Relaxed structures from a DFT study of the aqueous equilibrium [Ru(H2O)6]²⁺ + C3H2O4²⁻ ⇌ [Ru(C3H2O4)(H2O)4] + 2 H2O; ligand, in any protonation state: malonate

They can include metastable forms and fragments. Learned potentials proposed many of the starting structures.

A dissolved species (3 C, 10 H, 8 O and 1 Ru atoms, singlet), relaxed in B3LYP-D4 in a continuum of water:
22
pbc="F F F"
Ru -0.604 0.041 -0.444
O 0.341 -1.5 0.563
C 1.437 -1.375 1.217
O 2.034 -2.352 1.714
C 2.007 0.028 1.438
C 2.176 0.922 0.209
O 1.17 1.101 -0.567
O 3.274 1.484 0.02
H 1.308 0.552 2.112
H 2.969 -0.056 1.954
O -2.449 -1.106 -0.441
O -1.621 1.623 -1.533
O -1.205 1.009 1.377
O -0.033 -0.874 -2.297
H -1.043 0.469 2.169
H 0.092 -1.835 -2.22
H -1.894 1.363 -2.429
H -2.371 -1.93 0.066
H -1.056 2.403 -1.662
H -2.156 1.208 1.4
H 0.824 -0.535 -2.606
H -3.2 -0.638 -0.039

A dissolved species (3 C, 12 H, 9 O and 1 Ru atoms, singlet), relaxed in B3LYP-D4 in a continuum of water:
25
pbc="F F F"
Ru -1.117 -0.276 0.445
O 0.307 -0.266 -1.07
C 1 0.766 -1.367
O 0.608 1.953 -1.217
C 2.411 0.497 -1.831
C 3.367 0.276 -0.635
O 2.883 0.198 0.535
O 4.587 0.179 -0.907
H 2.445 -0.415 -2.446
H 2.797 1.334 -2.43
O -2.754 -0.675 -0.893
O -2.537 -0.391 2.08
O 0.523 0.131 1.745
O -1.49 1.818 0.285
O -0.711 -2.383 0.605
H -0.74 2.062 -0.345
H -2.469 -0.81 -1.811
H 1.39 0.18 1.238
H -0.069 -2.671 -0.066
H -2.213 -0.886 2.85
H -3.257 -1.475 -0.666
H 0.44 0.983 2.2
H -2.778 0.483 2.43
H -0.31 -2.632 1.454
H -2.315 2.019 -0.184

A dissolved species (3 C, 10 H, 8 O and 1 Ru atoms, singlet), relaxed in B3LYP-D4 in a continuum of water:
22
pbc="F F F"
Ru -0.632 -0.069 -0.373
O 0.54 -1.516 0.53
C 1.605 -1.27 1.202
O 2.358 -2.175 1.615
C 1.935 0.182 1.551
C 1.961 1.194 0.404
O 0.947 1.268 -0.378
O 2.95 1.946 0.287
H 1.154 0.52 2.253
H 2.895 0.214 2.077
O -2.301 -1.463 -0.42
O -1.869 1.414 -1.373
O -1.392 0.659 1.502
O 0.075 -0.843 -2.241
H -2.329 0.909 1.452
H 0.702 -1.573 -2.1
H -2.201 1.13 -2.24
H -2.542 -1.752 -1.316
H -1.385 2.238 -1.549
H -0.936 1.458 1.815
H 0.569 -0.187 -2.76
H -2.106 -2.284 0.062

A dissolved species (3 C, 10 H, 8 O and 1 Ru atoms, singlet), relaxed in B3LYP-D4 in a continuum of water:
22
pbc="F F F"
Ru 0.152 0.455 0.521
O 0.51 0.544 -1.516
C 0.103 -0.33 -2.362
O 0.229 -0.176 -3.594
C -0.516 -1.627 -1.84
C -1.655 -1.508 -0.826
O -1.483 -0.778 0.215
O -2.704 -2.155 -1.021
H -0.856 -2.228 -2.69
H 0.296 -2.182 -1.34
O -1.165 2.126 0.236
O -0.263 0.488 2.654
O 1.848 1.768 0.866
O 1.465 -1.22 0.806
H -1.265 2.333 -0.709
H -0.837 2.949 0.637
H -1.123 0.089 2.868
H 0.381 -0.015 3.18
H 2.245 2.082 0.036
H 1.628 2.575 1.359
H 0.986 -2.057 0.927
H 2.023 -1.134 1.597

A dissolved species with 12 outer waters (3 C, 34 H, 20 O and 1 Ru atoms, singlet), relaxed in B3LYP-D4 in a continuum of water:
58
pbc="F F F"
Ru -0.508 -0.575 -0.073
O 0.612 -1.871 1.114
C 1.558 -1.518 1.901
O 2.304 -2.353 2.459
C 1.752 -0.035 2.205
C 1.873 0.901 1.012
O 1.035 0.806 0.058
O 2.773 1.779 1.009
H 0.857 0.292 2.762
H 2.621 0.089 2.859
O -2.119 -2.035 -0.289
O -1.644 0.836 -1.257
O -1.518 0.211 1.648
O 0.475 -1.399 -1.811
H -2.472 0.221 1.423
H 1.191 -2.059 -1.59
H -1.748 0.636 -2.223
H -2.169 -2.304 -1.236
H -1.253 1.742 -1.191
H -1.279 1.173 1.782
H 0.922 -0.652 -2.281
H -1.868 -2.855 0.203
O -3.131 4.015 2.992
H -3.943 3.564 2.709
H -3.263 4.939 2.726
O 2.202 -4.662 0.989
H 1.272 -4.944 1.007
H 2.225 -3.879 1.599
O -0.893 2.783 1.888
H -1.676 3.26 2.244
H -0.822 3.055 0.945
O -1.726 -2.407 -2.985
H -0.807 -2.167 -2.702
H -1.656 -3.237 -3.479
O -0.908 -4.074 1.068
H -1.246 -4.29 1.95
H -0.243 -3.354 1.211
O 2.427 -3.157 -1.306
H 2.338 -3.74 -0.51
H 2.574 -3.76 -2.05
O 4.668 2.025 2.978
H 3.984 1.933 2.27
H 5.217 2.771 2.694
O -0.59 3.318 -0.831
H -1.018 4.1 -1.209
H 0.388 3.486 -0.887
O 1.628 0.928 -2.612
H 0.997 1.495 -3.079
H 1.488 1.127 -1.658
O -3.952 0.071 0.19
H -3.633 -0.847 0.083
H -3.342 0.556 -0.404
O -2.017 0.176 -3.853
H -2.911 0.408 -4.143
H -2.033 -0.8 -3.715
O 2.102 3.74 -0.79
H 2.504 3.512 -1.642
H 2.401 3.025 -0.171

A dissolved species with 12 outer waters (3 C, 36 H, 21 O and 1 Ru atoms, singlet), relaxed in B3LYP-D4 in a continuum of water:
61
pbc="F F F"
Ru -0.982 0.523 -0.233
O 0.59 0.725 -1.619
C 1.329 1.77 -1.709
O 0.931 2.936 -1.486
C 2.784 1.492 -2.025
C 3.473 0.846 -0.813
O 3.031 1.122 0.339
O 4.461 0.094 -1.037
H 2.871 0.819 -2.888
H 3.316 2.427 -2.254
O -2.379 -0.09 -1.77
O -2.518 0.295 1.288
O 0.44 1.057 1.245
O -1.503 2.594 -0.551
O -0.391 -1.526 0.095
H -0.624 2.93 -0.891
H -2.011 -0.837 -2.319
H 1.346 1.273 0.931
H 0.254 -1.799 -0.603
H -2.128 -0.081 2.123
H -3.18 -0.475 -1.335
H 0.176 1.652 1.986
H -2.818 1.2 1.544
H 0.072 -1.655 0.963
H -2.124 2.664 -1.323
O -1.45 -2.294 -3.02
H -1.818 -2.821 -2.276
H -0.487 -2.241 -2.824
O -2.791 2.964 1.792
H -3.552 3.563 1.801
H -2.349 3.075 0.916
O 5.511 -1.46 0.995
H 5.184 -0.887 0.261
H 4.832 -1.319 1.683
O -4.28 -1.176 -0.159
H -3.816 -0.655 0.54
H -5.218 -0.942 -0.105
O 1.137 -1.832 -2.129
H 1.089 -0.845 -2.07
H 2.091 -2.044 -2.263
O -1.293 -0.507 3.545
H -0.507 -1.039 3.262
H -1.748 -1.031 4.22
O -3.059 2.36 -2.75
H -4.011 2.513 -2.654
H -2.929 1.399 -2.569
O 0.827 -1.853 2.489
H 1.705 -1.384 2.508
H 1.004 -2.767 2.758
O -2.435 -3.309 -0.551
H -1.708 -2.746 -0.202
H -3.223 -2.739 -0.444
O -0.646 2.247 3.431
H -0.905 1.329 3.659
H -1.441 2.616 2.988
O 3.858 -2.186 -2.456
H 4.115 -2.097 -3.386
H 4.144 -1.342 -2.031
O 3.205 -0.564 2.45
H 3.36 -0.025 3.241
H 3.19 0.08 1.692
